Relaxed structures from a DFT study of CHCCHO adsorbed on Cu(111)

They can include metastable forms and reference structures, such as a clean host or a free molecule. Learned potentials proposed many of the starting structures, and made any amorphous part.

A slab (C3Cu64H2O), relaxed in rev-vdW-DF2 with the first 32 atoms held:
70
Lattice="10.2041 0 0 -5.102 8.837 0 0 0 22.5" pbc="T T F"
Cu 1.276 0.736 6
Cu 3.826 0.736 6
Cu 6.378 0.736 6
Cu 8.929 0.736 6
Cu 0 2.946 6
Cu 2.551 2.946 6
Cu 5.102 2.946 6
Cu 7.653 2.946 6
Cu -1.276 5.155 6
Cu 1.275 5.155 6
Cu 3.826 5.155 6
Cu 6.378 5.155 6
Cu -2.551 7.364 6
Cu 0 7.364 6
Cu 2.551 7.364 6
Cu 5.102 7.364 6
Cu 0 0 8.083
Cu 2.551 0 8.083
Cu 5.102 0 8.083
Cu 7.653 0 8.083
Cu -1.276 2.209 8.083
Cu 1.275 2.209 8.083
Cu 3.826 2.209 8.083
Cu 6.378 2.209 8.083
Cu -2.551 4.418 8.083
Cu 0 4.418 8.083
Cu 2.551 4.418 8.083
Cu 5.102 4.418 8.083
Cu -3.827 6.628 8.083
Cu -1.276 6.628 8.083
Cu 1.276 6.628 8.083
Cu 3.826 6.628 8.083
Cu 2.521 1.489 10.144
Cu 5.079 1.498 10.148
Cu -1.286 3.709 10.136
Cu 1.257 3.7 10.132
Cu 3.808 3.711 10.135
Cu 5.06 5.916 10.134
Cu -3.866 8.105 10.129
Cu -1.305 8.124 10.146
Cu 1.245 8.116 10.145
Cu -0.043 1.477 10.162
Cu 7.642 1.499 10.191
Cu 6.37 3.701 10.151
Cu -2.558 5.899 10.183
Cu -0.041 5.899 10.172
Cu 2.487 5.902 10.175
Cu 3.787 8.142 10.176
Cu 1.277 0.714 12.184
Cu 3.802 0.768 12.217
Cu 6.324 0.762 12.186
Cu 0.071 2.877 12.153
Cu 2.571 2.958 12.177
Cu 5.084 2.982 12.198
Cu 7.638 3.04 12.214
Cu 3.761 5.18 12.203
Cu 6.293 5.212 12.197
Cu -2.61 7.418 12.207
Cu -0.047 7.426 12.201
Cu 2.489 7.373 12.196
Cu 5.049 7.381 12.208
Cu 1.167 5.179 12.304
Cu 8.886 0.722 12.362
Cu -1.368 5.291 12.354
C -1.162 3.434 13.665
C -0.096 4.316 13.697
O 8.587 1.265 14.46
H 0.461 4.474 14.633
C 8.597 2.497 14.673
H 8.232 2.881 15.648

A slab (C3Cu64H2O), relaxed in rev-vdW-DF2 with the first 32 atoms held:
70
Lattice="10.2041 0 0 -5.102 8.837 0 0 0 22.5" pbc="T T F"
Cu 1.276 0.736 6
Cu 3.826 0.736 6
Cu 6.378 0.736 6
Cu 8.929 0.736 6
Cu 0 2.946 6
Cu 2.551 2.946 6
Cu 5.102 2.946 6
Cu 7.653 2.946 6
Cu -1.276 5.155 6
Cu 1.275 5.155 6
Cu 3.826 5.155 6
Cu 6.378 5.155 6
Cu -2.551 7.364 6
Cu 0 7.364 6
Cu 2.551 7.364 6
Cu 5.102 7.364 6
Cu 0 0 8.083
Cu 2.551 0 8.083
Cu 5.102 0 8.083
Cu 7.653 0 8.083
Cu -1.276 2.209 8.083
Cu 1.275 2.209 8.083
Cu 3.826 2.209 8.083
Cu 6.378 2.209 8.083
Cu -2.551 4.418 8.083
Cu 0 4.418 8.083
Cu 2.551 4.418 8.083
Cu 5.102 4.418 8.083
Cu -3.827 6.628 8.083
Cu -1.276 6.628 8.083
Cu 1.276 6.628 8.083
Cu 3.826 6.628 8.083
Cu 5.058 1.495 10.131
Cu 7.619 1.503 10.13
Cu 3.788 3.708 10.131
Cu 6.336 3.704 10.127
Cu -2.571 5.902 10.144
Cu -1.294 8.122 10.141
Cu 3.818 8.121 10.142
Cu -0.034 1.505 10.173
Cu 2.496 1.48 10.161
Cu -1.281 3.694 10.191
Cu 1.229 3.692 10.177
Cu -0.02 5.915 10.152
Cu 2.527 5.923 10.163
Cu 5.075 5.926 10.169
Cu -3.867 8.102 10.152
Cu 1.285 8.117 10.174
Cu 1.224 0.712 12.21
Cu 3.774 0.753 12.199
Cu 6.281 0.787 12.186
Cu 8.77 0.866 12.165
Cu 2.53 2.971 12.183
Cu 5.049 2.972 12.204
Cu 7.57 3.022 12.193
Cu 3.794 5.144 12.205
Cu -1.294 5.198 12.22
Cu 1.256 5.208 12.195
Cu 6.363 5.161 12.2
Cu -2.545 7.365 12.188
Cu -0.006 7.396 12.208
Cu 5.108 7.285 12.328
Cu 2.59 7.398 12.311
Cu -0.034 3.012 12.357
C -0.169 0.317 13.661
C 3.876 8.262 13.698
O 0.265 2.486 14.468
H 3.325 8.096 14.636
C 0.257 1.254 14.679
H 0.601 0.873 15.663

A slab (C3Cu64H2O), relaxed in rev-vdW-DF2 with the first 32 atoms held:
70
Lattice="10.2041 0 0 -5.102 8.837 0 0 0 22.5" pbc="T T F"
Cu 1.276 0.736 6
Cu 3.826 0.736 6
Cu 6.378 0.736 6
Cu 8.929 0.736 6
Cu 0 2.946 6
Cu 2.551 2.946 6
Cu 5.102 2.946 6
Cu 7.653 2.946 6
Cu -1.276 5.155 6
Cu 1.275 5.155 6
Cu 3.826 5.155 6
Cu 6.378 5.155 6
Cu -2.551 7.364 6
Cu 0 7.364 6
Cu 2.551 7.364 6
Cu 5.102 7.364 6
Cu 0 0 8.083
Cu 2.551 0 8.083
Cu 5.102 0 8.083
Cu 7.653 0 8.083
Cu -1.276 2.209 8.083
Cu 1.275 2.209 8.083
Cu 3.826 2.209 8.083
Cu 6.378 2.209 8.083
Cu -2.551 4.418 8.083
Cu 0 4.418 8.083
Cu 2.551 4.418 8.083
Cu 5.102 4.418 8.083
Cu -3.827 6.628 8.083
Cu -1.276 6.628 8.083
Cu 1.276 6.628 8.083
Cu 3.826 6.628 8.083
Cu 5.069 1.498 10.135
Cu 7.619 1.497 10.14
Cu -1.31 3.69 10.143
Cu 3.798 3.695 10.142
Cu -0.026 5.907 10.147
Cu 2.516 5.904 10.148
Cu 1.244 8.131 10.127
Cu -0.013 1.465 10.163
Cu 2.505 1.475 10.168
Cu 1.245 3.689 10.154
Cu 6.34 3.729 10.175
Cu -2.578 5.917 10.155
Cu 5.069 5.92 10.166
Cu -3.853 8.096 10.154
Cu -1.317 8.113 10.166
Cu 3.807 8.105 10.168
Cu 3.819 0.78 12.196
Cu 6.33 0.774 12.206
Cu 8.847 0.779 12.202
Cu -0.034 2.944 12.202
Cu 2.503 2.951 12.204
Cu 5.058 2.977 12.202
Cu 7.61 2.982 12.207
Cu -1.277 5.149 12.186
Cu 1.239 5.156 12.222
Cu 3.75 5.152 12.186
Cu 0.008 7.381 12.193
Cu 2.462 7.383 12.196
Cu 1.242 0.698 12.289
Cu 6.329 5.227 12.256
Cu -2.456 7.379 12.284
Cu 4.922 7.391 12.305
C -3.836 6.71 13.715
C -3.877 8.095 13.695
H -3.87 8.647 14.649
C 6.411 5.953 14.988
O 6.49 4.738 15.074
H 6.368 6.588 15.911

A slab (C3Cu64H2O), relaxed in rev-vdW-DF2 with the first 32 atoms held:
70
Lattice="10.2041 0 0 -5.102 8.837 0 0 0 22.5" pbc="T T F"
Cu 1.276 0.736 6
Cu 3.826 0.736 6
Cu 6.378 0.736 6
Cu 8.929 0.736 6
Cu 0 2.946 6
Cu 2.551 2.946 6
Cu 5.102 2.946 6
Cu 7.653 2.946 6
Cu -1.276 5.155 6
Cu 1.275 5.155 6
Cu 3.826 5.155 6
Cu 6.378 5.155 6
Cu -2.551 7.364 6
Cu 0 7.364 6
Cu 2.551 7.364 6
Cu 5.102 7.364 6
Cu 0 0 8.083
Cu 2.551 0 8.083
Cu 5.102 0 8.083
Cu 7.653 0 8.083
Cu -1.276 2.209 8.083
Cu 1.275 2.209 8.083
Cu 3.826 2.209 8.083
Cu 6.378 2.209 8.083
Cu -2.551 4.418 8.083
Cu 0 4.418 8.083
Cu 2.551 4.418 8.083
Cu 5.102 4.418 8.083
Cu -3.827 6.628 8.083
Cu -1.276 6.628 8.083
Cu 1.276 6.628 8.083
Cu 3.826 6.628 8.083
Cu -0.03 1.494 10.139
Cu 2.53 1.498 10.144
Cu 5.079 1.479 10.128
Cu 7.631 1.476 10.126
Cu 6.346 3.682 10.13
Cu -2.594 5.922 10.138
Cu 1.245 8.11 10.133
Cu -1.314 3.729 10.171
Cu 1.243 3.703 10.15
Cu 3.795 3.716 10.189
Cu -0.044 5.909 10.156
Cu 2.539 5.897 10.177
Cu 5.065 5.898 10.168
Cu -3.829 8.115 10.158
Cu -1.316 8.117 10.168
Cu 3.826 8.105 10.159
Cu 1.24 0.809 12.189
Cu 3.797 0.79 12.199
Cu 6.348 0.751 12.205
Cu 8.904 0.754 12.199
Cu 5.04 2.903 12.192
Cu 7.622 2.907 12.181
Cu -0.058 2.992 12.213
Cu 2.484 2.972 12.217
Cu 6.298 5.019 12.157
Cu 1.199 5.18 12.199
Cu -0.007 7.414 12.204
Cu 2.507 7.404 12.183
Cu 5.119 7.41 12.219
Cu -1.375 5.237 12.294
Cu -2.505 7.485 12.335
Cu 3.744 5.152 12.359
C -2.758 5.941 13.69
C 6.129 6.371 13.659
O 4.036 5.644 14.465
H -2.328 5.545 14.622
C 5.108 6.25 14.678
H 5.272 6.724 15.667

A slab (C3Cu64H2O), relaxed in rev-vdW-DF2 with the first 32 atoms held:
70
Lattice="10.2041 0 0 -5.102 8.837 0 0 0 22.5" pbc="T T F"
Cu 1.276 0.736 6
Cu 3.826 0.736 6
Cu 6.378 0.736 6
Cu 8.929 0.736 6
Cu 0 2.946 6
Cu 2.551 2.946 6
Cu 5.102 2.946 6
Cu 7.653 2.946 6
Cu -1.276 5.155 6
Cu 1.275 5.155 6
Cu 3.826 5.155 6
Cu 6.378 5.155 6
Cu -2.551 7.364 6
Cu 0 7.364 6
Cu 2.551 7.364 6
Cu 5.102 7.364 6
Cu 0 0 8.083
Cu 2.551 0 8.083
Cu 5.102 0 8.083
Cu 7.653 0 8.083
Cu -1.276 2.209 8.083
Cu 1.275 2.209 8.083
Cu 3.826 2.209 8.083
Cu 6.378 2.209 8.083
Cu -2.551 4.418 8.083
Cu 0 4.418 8.083
Cu 2.551 4.418 8.083
Cu 5.102 4.418 8.083
Cu -3.827 6.628 8.083
Cu -1.276 6.628 8.083
Cu 1.276 6.628 8.083
Cu 3.826 6.628 8.083
Cu 7.615 1.49 10.14
Cu -1.317 3.694 10.127
Cu 1.247 3.706 10.148
Cu 3.801 3.7 10.142
Cu 6.34 3.698 10.135
Cu -0.026 5.906 10.147
Cu 1.251 8.126 10.143
Cu -0.014 1.488 10.168
Cu 2.509 1.487 10.166
Cu 5.043 1.481 10.174
Cu -2.582 5.921 10.166
Cu 2.53 5.914 10.154
Cu 5.077 5.93 10.168
Cu -3.836 8.127 10.154
Cu -1.311 8.111 10.155
Cu 3.827 8.116 10.163
Cu 6.325 0.756 12.207
Cu 8.851 0.786 12.202
Cu -0.061 3.013 12.196
Cu 2.516 3.013 12.186
Cu 5.052 2.968 12.202
Cu 7.597 2.968 12.206
Cu -1.286 5.14 12.193
Cu 6.336 5.14 12.196
Cu 1.257 5.186 12.222
Cu 3.798 5.194 12.204
Cu 0.005 7.368 12.185
Cu 2.536 7.395 12.201
Cu 3.74 0.743 12.255
Cu 1.162 0.879 12.304
Cu -2.517 7.274 12.283
Cu 5.119 7.413 12.288
C -3.846 8.147 13.693
C -2.625 8.804 13.714
H -4.322 7.866 14.647
C 3.154 0.305 14.988
O 4.251 0.832 15.074
H 2.577 0.036 15.909
